Relaxed structures: amorphous Si65Y24Al11 oxide

A learned potential made each cell by melting and quenching, and DFT then relaxed it at 0 K.

A cell of the glass, with its volume free (Al4O64Si23Y8), relaxed in r2SCAN+rVV10:
99
Lattice="11.1728 0 0 0 11.1728 0 0 0 11.1728" pbc="T T T"
O 9.169 0.774 0.001
O 2.041 3.678 0.216
Si 2.802 5.089 0.166
O 10.703 5.915 0.202
Al 7.556 0.484 0.498
Si 10.549 0.528 0.796
Si 9.215 5.437 0.803
Y 5.964 8.985 0.825
O 4.23 4.987 0.901
Si 5.705 5.655 0.919
O 2.007 6.301 0.879
Si 0.568 6.981 0.901
O 0.081 1.992 0.972
O 6.686 1.774 1.335
O 2.11 9.313 1.29
Si 1.427 2.751 1.422
Y 4.404 1.074 1.508
O 8.58 6.678 1.552
O 7.501 10.288 1.635
O 6.678 4.64 1.73
O 5.921 7.04 1.71
O 9.563 4.235 1.849
O 2.507 1.759 2.009
O 4.472 10.072 2.066
O 10.3 10.908 2.185
O 0.272 7.429 2.414
Al 6.626 3.082 2.472
O 0.98 3.916 2.517
Si 3.149 9.244 2.524
O 3.531 7.728 2.982
Si 10.667 4.14 3.056
O 5.086 2.614 3.196
Y 8.771 9.977 3.296
Y 7.376 6.511 3.451
Si 10.743 7.114 3.835
O 2.481 9.931 3.832
O 7.618 3.373 3.912
O 10.544 5.505 3.948
O 9.307 7.837 3.949
O 10.256 2.872 3.972
O 5.355 5.891 4.117
O 6.757 8.583 4.114
Si 4.139 6.888 4.248
O 8.582 0.94 4.627
O 3.525 1.102 4.564
Si 8.823 2.576 4.633
Si 4.487 2.381 4.676
O 2.798 6.197 4.954
Si 2.523 11.092 4.979
O 0.356 7.827 5.1
O 0.995 0.422 5.226
O 3.804 3.73 5.221
O 4.487 8.061 5.405
Si 5.965 8.882 5.5
O 9.159 9.903 5.6
O 5.644 10.418 5.746
O 5.686 2.074 5.752
Si 2.713 4.763 5.82
O 1.265 4.167 5.944
O 7.635 5.926 5.973
Si 8.842 0.231 6.136
Al 10.334 8.722 6.113
O 8.843 3.082 6.168
Y 2.271 8.336 6.365
O 2.871 10.347 6.36
Y 6.835 3.938 6.475
Si 0.604 0.159 6.827
Al 5.939 0.601 6.788
O 10.205 0.782 6.79
O 6.822 8.269 6.786
O 0.37 9.683 7.013
O 7.641 0.469 7.102
Y 11.078 3.008 7.144
Si 7.9 7.094 7.061
O 9.482 7.572 7.109
O 3.369 5.249 7.254
O 1.208 1.283 7.764
O 1.293 6.797 7.985
O 5.377 1.171 8.315
O 3.602 7.665 8.275
O 10.541 4.513 8.447
Si 2.763 6.227 8.391
O 6.859 4.197 8.532
O 7.891 6.586 8.653
O 4.662 9.983 8.847
Y 10.479 6.394 8.966
Si 3.77 8.815 9.48
Si 5.09 0.234 9.576
Si 7.303 5.313 9.561
O 2.925 5.504 9.787
O 2.271 9.405 9.757
O 6.131 5.845 10.529
O 6.387 10.938 10.534
O 4.033 0.794 10.639
O 8.559 4.974 10.556
O 4.407 8.187 10.778
O 0.371 8.179 10.984
O 0.416 10.833 11.023
Si 1.327 9.536 11.057

A cell of the glass, with its volume free (Al4O64Si23Y8), relaxed in r2SCAN+rVV10:
99
Lattice="11.1413 0 0 0 11.1413 0 0 0 11.1413" pbc="T T T"
O 1.578 9.514 0.083
O 8.878 3.065 0.219
Si 5.462 0.546 0.411
O 4.101 10.824 0.358
O 10.34 5.268 0.516
O 2.7 7.075 0.473
O 1.662 1.237 0.592
O 5.326 5.429 0.581
O 6.702 10.619 0.758
Si 9.088 4.403 1.086
O 7.804 5.328 1.174
O 9.004 9.744 1.216
O 5.37 1.539 1.744
Si 6.346 5.723 1.83
Y 10.768 8.594 1.867
Si 2.79 7.301 2.085
Si 1.531 1.373 2.156
O 6.419 7.249 2.295
O 3.67 8.682 2.257
O 9.48 3.987 2.6
O 1.319 7.65 2.626
O 0.64 2.611 2.677
Y 7.286 9.194 2.726
O 0.88 11.079 2.682
O 3.003 1.573 2.898
O 5.935 4.601 2.952
O 3.473 6.141 2.951
Si 4.608 1.128 3.104
O 9.213 7.741 3.103
O 4.901 10.687 3.339
Si 10.361 2.946 3.426
Y 3.73 4.12 3.64
O 9.559 1.588 3.668
Si 3.965 9.392 3.653
O 7.658 10.973 3.899
Si 1.143 10.466 4.152
O 2.635 9.996 4.342
O 4.942 2.028 4.417
O 11.136 9.364 4.395
Si 8.687 7.359 4.577
Si 8.438 0.956 4.691
O 1.829 5.061 4.679
O 4.626 8.41 4.711
O 10.667 3.649 4.848
O 7.495 8.396 4.881
Y 6.732 4.338 4.989
O 8.235 5.87 4.993
O 7.386 2.135 5.196
O 0.924 0.452 5.316
O 4.664 4.91 5.323
Y 3.232 6.683 5.398
Si 0.901 4.111 5.55
O 1.913 2.821 5.683
O 9.898 7.508 5.744
Al 5.857 1.502 5.926
Si 0.075 8.489 5.864
O 9.221 0.513 6.036
O 1.43 7.722 5.963
Si 1.919 1.373 6.372
Y 5.976 8.909 6.431
O 5.794 11.035 6.523
Al 10.722 0.102 6.659
O 3.343 0.853 6.717
O 0.39 4.596 7.041
O 10.956 9.588 7.012
O 7.453 4.448 7.172
O 4.265 7.56 7.227
Y 8.807 6.133 7.328
O 0.695 1.216 7.497
O 5.828 2.415 7.492
O 2.575 5.707 7.628
O 7.481 7.827 7.756
Si 6.889 3.4 8.299
Si 1.493 4.666 8.283
Si 3.426 6.891 8.413
Y 4.676 0.348 8.486
O 2.033 3.22 8.67
O 5.681 9.401 8.77
O 8.181 2.582 8.88
Al 1.193 1.769 9.169
O 2.391 7.916 9.17
Si 6.886 8.385 9.189
O 9.575 6.18 9.259
O 2.459 0.528 9.377
O 6.26 4.354 9.465
O 4.236 6.031 9.477
O 0.893 5.355 9.606
O 10.717 2.069 9.73
O 6.542 7.037 10.032
O 8.01 9.235 9.998
Si 9.156 2.09 10.092
O 5.718 1.258 10.159
Si 5.639 5.686 10.168
Si 10.749 6.041 10.303
O 8.749 0.575 10.515
Si 1.782 8.011 10.665
O 0.197 7.5 10.85
Al 2.472 11.003 10.976
Si 8.158 10.373 11.133

A cell of the glass, with its volume free (Al3O64Si23Y9), relaxed in r2SCAN+rVV10:
99
Lattice="11.0602 0 0 0 11.0602 0 0 0 11.0602" pbc="T T T"
Si 8.978 1.126 0.089
O 0.742 7.723 0.062
O 2.462 9.668 0.133
Y 5.786 0.088 0.362
O 1.748 5.03 0.398
O 5.368 9.071 0.397
O 8.102 10.881 0.543
Si 2.434 0.197 0.562
O 7.188 4.283 0.72
Y 10.771 5.806 0.727
Si 2.03 8.273 0.842
Si 3.198 5.494 0.933
O 3.241 7.188 0.856
O 3.824 0.736 1.149
O 6.093 6.653 1.237
Si 8.727 9.492 1.215
O 9.487 1.855 1.454
O 1.465 0.341 1.846
Si 6.902 5.398 1.848
Al 5.959 8.3 1.866
O 10.107 9.96 1.867
O 7.533 8.989 2.118
O 8.433 5.91 2.214
O 10.956 4.553 2.438
O 3.597 5.092 2.405
O 1.672 8.469 2.4
O 5.822 0.517 2.673
O 10.363 7.406 2.833
Al 0.257 10.67 2.861
Si 9.295 1.729 3.04
O 6.135 4.767 3.099
O 4.883 8.424 3.212
Y 3.723 1.066 3.362
O 8.306 0.566 3.478
Si 9.06 6.642 3.549
Si 4.567 4.557 3.623
Si 0.634 8.054 3.559
O 10.718 1.129 3.676
O 9.069 3.152 3.715
O 4.258 2.999 3.77
Si 6.789 0.334 3.93
Si 10.354 4.19 3.862
O 8.054 7.613 4.235
O 0.482 9.532 4.254
O 1.158 6.85 4.496
O 9.693 5.515 4.552
Si 5.069 9.174 4.611
O 6.554 9.918 4.557
O 1.966 1.106 4.665
O 0.321 3.373 4.854
O 4.328 5.456 4.916
O 3.873 10.224 4.895
Si 0.551 1.776 5.006
O 6.44 1.399 5.116
Al 7.374 8.179 5.72
O 5.515 8.13 5.823
Si 1.188 6.814 6.118
Y 1.956 10.394 6.225
O 0.117 1.05 6.355
O 2.142 8.101 6.505
O 8.237 9.457 6.548
Y 4.045 6.568 6.62
Si 6.494 1.301 6.732
O 7.906 6.809 6.688
O 10.761 7.142 6.726
O 1.894 5.591 6.878
O 6.021 10.852 7.228
O 5.691 2.574 7.272
O 8.021 1.026 7.37
Si 9.309 6.617 7.365
Si 7.612 10.469 7.594
O 2.714 0.902 7.729
O 9.517 5.026 7.674
O 4.581 5.005 8.005
O 0.849 9.975 8.131
Si 5.224 3.604 8.428
Y 0.424 1.037 8.537
O 0.4 3.313 8.719
O 9.431 7.608 8.71
Y 0.93 8.013 8.845
Si 10.38 4.475 8.922
O 3.011 7.091 9.003
Si 3.479 1.24 9.097
O 3.877 2.876 9.12
O 7.865 9.862 9.082
Y 2.421 4.885 9.15
O 6.568 3.915 9.281
O 6.899 7.412 9.446
O 0.196 5.727 9.492
O 4.757 0.461 9.597
Si 8.198 8.31 9.56
O 10.119 0.824 10.135
O 9.22 4.203 10.129
O 2.19 1.052 10.222
Y 4.928 7.209 10.239
Si 7.676 3.649 10.403
O 7.72 2.029 10.588
O 4.179 5.141 10.759
O 8.922 8.433 11.033

A cell of the glass, with its volume free (Al4O62Si22Y8), relaxed in r2SCAN+rVV10:
96
Lattice="10.8677 0 0 0 10.8677 0 0 0 10.8677" pbc="T T T"
O 8.723 2.322 0.027
O 7.675 8.585 0.048
Y 8.198 0.071 0.111
O 0.271 1.539 0.119
O 3.614 4.017 0.111
O 2.619 6.432 0.268
Y 3.806 9.763 0.555
Si 1.175 7.048 0.675
O 9.991 9.864 0.666
O 1.526 8.668 0.787
Si 1.621 1.4 0.992
O 5.762 2.875 1.145
Si 3.44 5.283 1.133
O 10.413 3.831 1.26
O 7.724 5.714 1.431
O 4.956 5.672 1.519
O 4.58 0.505 1.591
Y 9.039 7.558 1.621
Si 0.426 9.695 1.585
O 5.137 8.618 1.652
O 1.522 0.002 1.814
O 7.237 1.077 1.878
Y 8.151 3.339 1.87
O 1.834 2.593 1.985
O 0.456 6.603 2.038
Si 5.685 1.485 2.132
Si 6.353 5.712 2.326
Al 1.006 4.098 2.4
O 2.526 5.01 2.396
O 7.646 9.013 2.718
Si 6.103 8.538 2.923
O 10.733 9.009 2.916
O 6.601 4.373 3.208
O 6.278 6.955 3.334
O 5.378 1.898 3.674
O 9.271 7.055 3.914
O 9.24 0.385 4.02
O 0.388 4.504 3.978
O 8.552 2.856 4.078
Y 1.018 7.534 4.171
O 2.875 8.549 4.321
O 5.488 9.241 4.266
O 0.271 2.007 4.644
Y 8.83 9.336 4.613
Si 9.566 1.729 4.788
Al 7.25 3.866 4.759
Si 4.255 8.558 5.136
Si 4.866 2.264 5.185
O 3.338 2.892 5.211
Si 9.054 6.309 5.317
O 2.146 5.829 5.403
Al 1.725 2.193 5.546
Si 0.818 4.924 5.46
O 8.144 5.056 5.539
O 5.745 3.61 5.607
O 4.746 7.166 5.732
O 10.834 8.865 5.688
O 10.545 6.001 5.919
O 2.156 0.646 6.124
Y 4.139 5.227 6.125
O 5.224 1.163 6.269
O 8.371 7.45 6.307
O 9.11 1.735 6.4
O 7.861 10.303 6.414
O 1.047 3.666 6.516
O 4.137 9.586 6.471
Si 2.872 10.464 7.044
Si 0.224 9.253 7.231
Si 8.822 0.407 7.322
O 1.797 9.408 7.599
Y 5.995 10.588 7.628
O 10.274 10.604 7.63
O 6.627 5.901 7.771
Si 7.827 6.987 7.774
Al 1.048 3.911 8.334
O 4.156 5.301 8.251
O 10.635 8.116 8.254
O 3.566 0.309 8.362
O 0.875 5.648 8.392
O 7.162 8.365 8.382
O 2.315 2.73 8.611
O 7.93 0.531 8.695
O 9.007 6.278 8.651
Si 10.591 6.645 8.879
Si 5.53 5.666 8.965
Si 3.269 1.649 9.26
O 10.587 3.515 9.36
O 4.786 2.149 9.596
O 5.508 9.712 9.828
O 6.048 4.445 9.929
O 5.561 7.016 9.911
Si 6.453 8.376 9.901
O 10.783 6.865 10.507
Si 5.068 3.378 10.629
O 2.711 1.011 10.67
Si 10.241 2.871 10.757

A cell of the glass, with its volume free (Al4O62Si22Y8), relaxed in r2SCAN+rVV10:
96
Lattice="10.6822 0 0 0 10.6822 0 0 0 10.6822" pbc="T T T"
Y 10.303 4.516 0.121
O 2.335 9.757 0.228
O 4.212 1.615 0.285
O 6.787 7.396 0.388
Si 7.236 3.495 0.565
O 3.971 6.081 0.696
O 8.663 10.533 0.688
O 0.443 2.376 0.922
O 0.193 8.219 1.01
O 3.06 3.532 1.316
O 7.903 4.705 1.345
O 1.44 5.64 1.294
O 6.962 2.162 1.401
Si 2.992 5.124 1.494
Al 7.989 0.872 1.912
Si 6.326 7.442 1.921
Al 3.984 2.189 2
O 4.989 8.389 2.033
Al 0.996 7.172 2.119
Si 10.535 2.634 2.422
O 10.144 4.191 2.384
O 2.736 1.011 2.502
O 2.482 7.952 2.557
O 9.36 1.609 2.726
O 5.984 6.017 2.651
O 7.607 7.905 2.817
O 6.944 10.507 2.817
O 3.374 5.196 3.192
Si 3.812 8.44 3.26
Y 8.607 5.429 3.393
O 10.656 6.603 3.422
O 4.756 2.565 3.495
O 1.052 2.543 3.587
Si 7.669 9.358 3.63
Si 4.805 5.77 3.757
O 9.233 9.716 3.794
Si 1.937 1.13 3.917
O 0.767 0.076 4.214
O 3.877 9.718 4.192
O 4.406 7.255 4.328
O 5.518 4.715 4.74
Si 9.952 0.038 4.827
Si 5.5 3.05 4.817
O 6.943 2.394 5.006
O 8.897 4.065 4.971
Si 0.021 6.943 5.031
Y 1.846 4.047 5.11
O 7.052 9.172 5.087
O 0.938 8.286 5.203
O 9.32 1.414 5.322
O 2.608 1.514 5.347
O 9.121 6.993 5.37
Si 8.414 2.71 5.655
O 0.915 5.83 5.809
Y 5.064 9.151 5.944
O 4.716 2.815 6.231
O 9.933 9.895 6.287
O 6.082 7.268 6.48
O 0.691 3.159 6.597
Si 0.617 9.024 6.636
O 3.136 4.771 6.817
Y 8.133 8.304 6.905
Al 2.694 0.769 6.985
O 1.854 9.929 7.049
O 8.273 2.765 7.297
O 4.294 0.158 7.39
Si 4.405 3.936 7.371
O 6.59 9.863 7.521
O 5.688 4.877 7.628
O 0.126 7.84 7.6
Si 5.703 6.483 7.825
Y 1.827 6.307 7.944
Si 0.962 3.026 8.141
O 2.004 1.738 8.364
O 4.277 7.018 8.412
Si 5.546 10.623 8.49
O 7.123 6.788 8.635
Si 8.766 2.215 8.725
O 4.049 3.195 8.765
O 8.641 0.611 8.86
O 5.979 1.451 9.016
O 10.35 2.509 8.974
O 1.211 4.433 8.976
O 8.499 8.716 9.413
O 1.821 7.675 9.664
O 5.101 9.703 9.704
Si 5.034 2.489 9.847
O 0.086 10.018 9.779
Si 9.121 10.157 9.922
O 8.292 3.151 9.994
Si 7.985 7.231 9.952
O 9.218 6.276 10.21
Y 3.945 8.085 10.432
O 5.814 3.749 10.499
Si 1.037 8.847 10.485
Y 1.965 1.163 10.668

A cell of the glass, with its volume free (Al4O62Si22Y8), relaxed in r2SCAN+rVV10:
96
Lattice="10.9076 0 0 0 10.9076 0 0 0 10.9076" pbc="T T T"
Si 1.077 0.545 0.189
O 4.083 1.909 0.191
Al 3.73 9.701 0.24
O 9.476 2.755 0.32
O 6.148 3.666 0.299
Al 6.686 9.9 0.338
Y 7.988 4.555 0.351
Y 2.721 6.043 0.395
O 10.617 10.682 0.541
O 2.334 10.603 0.572
Si 2.847 2.795 0.741
O 1.385 2.037 0.933
O 0.689 4.753 0.909
O 3.223 8.226 1.042
O 8.023 10.356 1.303
O 5.125 10.315 1.37
Si 9.554 10.444 1.753
Y 5.532 2.333 1.9
Si 9.276 2.393 1.889
O 7.715 5.865 1.886
O 3.469 3.647 1.98
O 7.714 2.564 2.289
Si 0.139 4.891 2.405
O 9.78 0.995 2.526
O 10.557 6.421 2.605
O 2.752 6.464 2.65
Si 2.712 8.083 2.6
O 9.886 9.112 2.573
O 9.826 3.766 2.665
Si 4.714 10.316 3.019
O 5.444 6.327 3.21
Si 7.026 6.495 3.175
O 1.265 8.434 3.221
Si 10.636 7.897 3.345
O 7.484 8.06 3.334
O 4.282 0.926 3.392
O 3.677 9.142 3.375
O 1.171 4.399 3.608
Y 3.928 4.993 3.751
O 5.604 3.389 3.855
O 5.993 10.07 3.937
Y 7.873 3.53 4.455
O 7.713 5.771 4.499
Si 7.125 9.08 4.506
O 10.017 7.63 4.802
O 8.303 10.097 4.961
Si 0.609 4.335 5.15
O 6.837 1.465 5.222
O 9.986 4.796 5.243
Y 4.794 1.981 5.315
O 9.306 1.619 5.424
Al 9.099 6.319 5.49
Si 8.069 0.574 5.747
O 0.715 2.828 5.757
O 3.938 3.997 5.806
O 6.611 8.276 5.814
O 1.608 5.358 5.894
O 4.66 6.553 6.174
Si 10.547 1.846 6.481
O 7.846 3.748 6.567
Si 5.381 7.907 6.791
O 0.229 0.446 6.856
Si 4.385 5.103 6.924
O 4.482 9.261 6.9
O 8.582 6.513 7.135
O 7.889 0.266 7.34
Si 1.591 5.647 7.509
O 1.078 7.168 7.619
O 2.796 0.199 7.664
O 5.327 0.748 7.818
O 9.857 2.517 7.841
O 5.545 4.466 7.8
Si 8.412 3.318 7.953
O 3.15 5.394 7.971
Si 4.177 10.408 8.036
Al 1.147 10.835 8.206
O 0.673 4.632 8.302
O 5.82 7.569 8.295
Si 6.87 0.809 8.492
Si 8.748 6.238 8.671
O 7.307 2.383 8.768
O 0.591 9.365 8.904
O 8.898 4.552 8.993
Si 0.522 7.778 9.041
O 9.911 7.139 9.319
O 4.222 9.792 9.509
O 0.948 1.115 9.559
Y 4.784 3.762 9.639
O 7.462 6.32 9.731
Si 5.977 7.086 9.836
O 6.838 0.013 9.851
Y 0.35 3.363 9.939
O 1.441 7.167 10.185
O 4.827 6.028 10.289
O 2.632 3.853 10.383
O 6.175 8.3 10.857
